Relaxed structures: I41/amd Sn(101) on Pnnm Ti2Se(100)

5 cells of Sn(101) on 2 of Ti2Se(100), with [10-1] along [001]; the film is strained by +3.2% and −0.7% in the plane and −0.9% along its normal. The learned potential PET-MAD placed the film on the substrate, for up to three pairs of terminations. DFT then relaxed up to 6 Å on each side of the interface, with the rest of the substrate held and the rest of the film rigid, and the same atoms of each slab alone.

The interface (Se24Sn50Ti48), relaxed in r2SCAN+rVV10:
122
Lattice="-6.8621 0 0 -3.4311 -14.4875 0 0 0 38.4" pbc="T T F"
Se -5.147 -6.197 7.082
Se -1.716 -6.197 7.082
Se -6.864 -13.242 7.415
Se -3.433 -13.242 7.415
Se -8.581 -9.581 7.746
Se -5.15 -9.581 7.746
Ti -6.863 -4.576 8.037
Ti -3.431 -4.576 8.037
Ti -6.863 -7.704 8.424
Ti -3.432 -7.704 8.424
Ti -6.861 -1.081 8.784
Ti -3.43 -1.081 8.784
Ti -6.865 -11.031 9.019
Ti -3.434 -11.031 9.019
Se -5.146 -3.001 9.054
Se -1.715 -3.001 9.054
Ti -8.578 -13.417 9.174
Ti -5.147 -13.417 9.174
Ti -5.147 -5.747 9.725
Ti -1.716 -5.747 9.725
Ti -8.581 -8.888 10.35
Ti -5.15 -8.888 10.35
Se -8.58 -11.512 10.852
Se -5.149 -11.512 10.852
Ti -6.864 -3.498 11.037
Ti -3.433 -3.498 11.037
Ti -5.147 -1.169 10.998
Ti -1.716 -1.169 10.998
Ti -6.863 -13.44 11.413
Ti -3.432 -13.44 11.413
Ti -6.865 -6.965 11.702
Ti -3.434 -6.965 11.702
Ti -6.864 -10.215 12.248
Ti -3.433 -10.215 12.248
Se -5.148 -5.059 12.197
Se -1.717 -5.059 12.197
Se -6.863 -1.241 12.88
Se -3.432 -1.242 12.876
Se -8.58 -8.485 13.002
Se -5.148 -8.485 13.004
Ti -5.149 -2.975 13.612
Ti -1.717 -2.976 13.617
Se -6.863 -12.304 13.71
Se -3.432 -12.304 13.712
Ti -8.578 -14.178 14.169
Ti -5.147 -14.181 14.169
Ti -5.145 -6.165 14.558
Ti -1.719 -6.167 14.563
Ti -8.58 -10.689 14.794
Ti -5.15 -10.695 14.805
Ti -6.861 -8.342 14.888
Ti -3.437 -8.343 14.887
Se -6.855 -4.246 15.041
Se -3.44 -4.248 15.041
Ti -6.845 -1.573 15.49
Ti -3.448 -1.569 15.48
Ti -6.878 -12.912 16.241
Ti -3.415 -12.915 16.243
Se -6.878 -10.22 16.689
Se -3.421 -10.232 16.688
Ti -1.72 -3.599 16.786
Ti -6.853 -6.11 16.867
Ti -3.451 -6.087 16.905
Ti -5.142 -3.612 16.851
Ti -8.592 -8.275 17.108
Ti -5.135 -8.307 17.196
Ti -1.714 -0.386 17.312
Ti -5.15 -0.367 17.41
Ti -5.169 -11.537 17.974
Ti -8.576 -11.529 18.094
Se -6.882 -2.196 18.079
Se -3.416 -2.188 18.065
Sn -1.671 -5.24 19.044
Sn -5.183 -5.306 19.143
Sn -6.77 -13.508 19.201
Sn -3.526 -13.47 19.182
Sn -6.97 -7.765 19.471
Sn -3.327 -7.67 19.499
Sn -3.651 -10.609 20.149
Sn -6.831 -10.717 20.264
Sn -5.237 -0.741 20.822
Sn -2.444 -3.385 21.196
Sn -5.05 -4.747 22.232
Sn -6.448 -7.716 22.431
Sn -6.583 -13.643 22.546
Sn -3.475 -7.629 22.521
Sn -6.931 -2.397 22.644
Sn -3.543 -13.666 22.889
Sn -3.117 -10.611 22.922
Sn -1.416 -5.478 23.131
Sn -7.068 -10.676 23.161
Sn -3.799 -1.973 23.496
Sn -8.274 -13.698 25.332
Sn -4.843 -10.801 25.332
Sn -8.274 -7.903 25.332
Sn -4.843 -5.006 25.332
Sn -1.412 -2.108 25.332
Sn -5.308 -13.698 26.105
Sn -8.739 -10.801 26.105
Sn -5.308 -7.903 26.105
Sn -1.877 -5.006 26.105
Sn -5.308 -2.108 26.105
Sn -9.865 -13.699 28.146
Sn -6.434 -10.802 28.146
Sn -3.003 -7.904 28.146
Sn -6.434 -5.007 28.146
Sn -3.003 -2.109 28.146
Sn -6.884 -13.697 28.858
Sn -3.453 -10.8 28.858
Sn -6.884 -7.902 28.858
Sn -3.453 -5.005 28.858
Sn -6.884 -2.107 28.858
Sn -4.516 -13.705 30.828
Sn -7.947 -10.807 30.828
Sn -4.516 -7.91 30.828
Sn -7.947 -5.012 30.828
Sn -4.516 -2.115 30.828
Sn -8.493 -13.703 31.45
Sn -5.061 -10.805 31.45
Sn -8.493 -7.908 31.45
Sn -5.061 -5.01 31.45
Sn -1.631 -2.113 31.45

The strained slab of I41/amd Sn(101) alone (Sn50), relaxed in r2SCAN+rVV10:
50
Lattice="-6.8621 0 0 -3.4311 -14.4875 0 0 0 25.6" pbc="T T F"
Sn -1.838 -4.944 7.141
Sn -5.276 -2.05 7.12
Sn -5.262 -13.641 7.173
Sn -8.699 -10.741 7.153
Sn -5.265 -7.841 7.161
Sn -9.243 -13.627 7.668
Sn -5.82 -10.726 7.671
Sn -2.386 -7.827 7.67
Sn -5.825 -4.928 7.674
Sn -2.403 -2.037 7.677
Sn -3.56 -4.959 9.648
Sn -6.987 -2.062 9.639
Sn -7.002 -13.653 9.664
Sn -3.566 -10.756 9.656
Sn -6.998 -7.852 9.658
Sn -3.979 -13.654 10.369
Sn -7.407 -10.75 10.367
Sn -3.978 -7.854 10.368
Sn -7.408 -4.953 10.372
Sn -3.976 -2.063 10.373
Sn -8.572 -13.649 12.412
Sn -5.14 -10.752 12.412
Sn -8.572 -7.854 12.412
Sn -5.14 -4.957 12.412
Sn -1.709 -2.059 12.412
Sn -5.605 -13.649 13.186
Sn -9.036 -10.752 13.186
Sn -5.605 -7.854 13.186
Sn -2.174 -4.957 13.186
Sn -5.605 -2.059 13.186
Sn -3.301 -13.65 15.226
Sn -6.732 -10.753 15.226
Sn -3.301 -7.855 15.226
Sn -6.732 -4.958 15.226
Sn -3.301 -2.06 15.226
Sn -7.182 -13.648 15.938
Sn -3.751 -10.751 15.938
Sn -7.182 -7.853 15.938
Sn -3.751 -4.956 15.938
Sn -7.182 -2.058 15.938
Sn -4.813 -13.656 17.909
Sn -8.244 -10.758 17.909
Sn -4.813 -7.861 17.909
Sn -1.382 -4.963 17.909
Sn -4.813 -2.066 17.909
Sn -8.79 -13.654 18.53
Sn -5.359 -10.756 18.53
Sn -1.928 -7.859 18.53
Sn -5.359 -4.961 18.53
Sn -1.928 -2.064 18.53

The interface (Se24Sn50Ti48), relaxed in r2SCAN+rVV10:
122
Lattice="-6.8621 0 0 -3.4311 -14.4875 0 0 0 38.4" pbc="T T F"
Se -5.148 -6.169 6.774
Se -1.717 -6.169 6.774
Se -8.581 -9.556 7.435
Se -5.149 -9.556 7.435
Ti -6.863 -4.55 7.747
Ti -3.432 -4.55 7.747
Ti -6.863 -7.669 8.107
Ti -3.432 -7.669 8.107
Ti -6.865 -1.016 8.57
Ti -3.433 -1.016 8.57
Ti -8.579 -13.348 8.746
Ti -5.147 -13.348 8.746
Ti -6.864 -10.871 8.816
Ti -3.433 -10.871 8.816
Se -5.147 -2.98 8.768
Se -1.716 -2.98 8.768
Ti -5.147 -5.729 9.419
Ti -1.716 -5.729 9.419
Ti -8.581 -8.879 10.039
Ti -5.149 -8.879 10.039
Se -8.58 -11.514 10.555
Se -5.149 -11.514 10.555
Ti -6.863 -3.494 10.731
Ti -3.432 -3.494 10.731
Ti -5.147 -1.136 10.693
Ti -1.716 -1.136 10.693
Ti -6.862 -13.426 11.015
Ti -3.431 -13.426 11.015
Ti -6.865 -6.954 11.397
Ti -3.434 -6.954 11.397
Se -5.148 -5.055 11.888
Se -1.717 -5.055 11.888
Ti -6.863 -10.216 11.96
Ti -3.432 -10.216 11.96
Se -6.862 -1.244 12.555
Se -3.431 -1.244 12.555
Se -8.578 -8.488 12.671
Se -5.147 -8.488 12.671
Se -6.861 -12.333 13.347
Se -3.436 -12.336 13.348
Ti -5.148 -2.976 13.314
Ti -1.719 -2.976 13.315
Ti -8.579 -14.186 13.848
Ti -5.151 -14.198 13.839
Ti -5.13 -6.192 14.209
Ti -1.741 -6.197 14.211
Ti -8.594 -10.771 14.512
Ti -5.134 -10.774 14.524
Ti -6.858 -8.398 14.584
Ti -3.438 -8.39 14.59
Se -3.436 -4.26 14.743
Se -6.864 -4.24 14.732
Ti -6.866 -1.572 15.19
Ti -3.438 -1.572 15.184
Ti -6.891 -12.924 15.851
Ti -3.42 -12.904 15.855
Se -6.881 -10.319 16.347
Se -3.417 -10.286 16.42
Ti -6.857 -6.233 16.355
Ti -3.424 -6.162 16.537
Ti -5.143 -3.638 16.54
Ti -1.734 -3.62 16.52
Ti -8.564 -8.398 16.881
Ti -5.136 -8.437 16.953
Ti -5.156 -0.338 17.127
Ti -1.721 -0.331 17.086
Ti -5.193 -11.604 17.745
Se -6.873 -2.203 17.798
Se -3.438 -2.193 17.798
Ti -8.587 -11.47 18.003
Se -3.436 -13.372 18.439
Se -6.88 -13.364 18.458
Sn -5.307 -5.717 18.589
Sn -1.484 -5.574 18.592
Sn -6.976 -9.132 19.269
Sn -3.26 -7.679 19.299
Sn -4.138 -10.319 19.972
Sn -1.919 -3.664 20.849
Sn -5.274 -1.171 20.796
Sn -8.136 -11.462 20.907
Sn -5.694 -4.153 20.934
Sn -1.551 -0.601 20.889
Sn -6.896 -7.798 21.992
Sn -7.305 -13.712 22.753
Sn -3.746 -10.678 22.816
Sn -3.699 -5.062 22.847
Sn -7.194 -2.124 23.164
Sn -7.567 -5.236 23.412
Sn -4.358 -13.511 23.55
Sn -7.718 -10.147 23.569
Sn -4.398 -7.873 23.601
Sn -4.242 -2.173 23.626
Sn -8.803 -13.571 25.568
Sn -5.372 -10.673 25.568
Sn -1.941 -7.776 25.568
Sn -5.372 -4.878 25.568
Sn -1.941 -1.981 25.568
Sn -5.837 -13.571 26.342
Sn -9.268 -10.673 26.342
Sn -5.837 -7.776 26.342
Sn -2.405 -4.878 26.342
Sn -5.837 -1.981 26.342
Sn -3.532 -13.572 28.382
Sn -6.963 -10.674 28.382
Sn -3.532 -7.777 28.382
Sn -6.963 -4.879 28.382
Sn -3.532 -1.982 28.382
Sn -7.413 -13.57 29.094
Sn -3.982 -10.672 29.094
Sn -7.413 -7.775 29.094
Sn -3.982 -4.877 29.094
Sn -0.551 -1.98 29.094
Sn -5.045 -13.577 31.064
Sn -8.476 -10.68 31.064
Sn -5.045 -7.782 31.064
Sn -1.613 -4.885 31.064
Sn -5.045 -1.987 31.064
Sn -9.021 -13.575 31.686
Sn -5.59 -10.678 31.686
Sn -2.159 -7.78 31.686
Sn -5.59 -4.883 31.686
Sn -2.159 -1.985 31.686
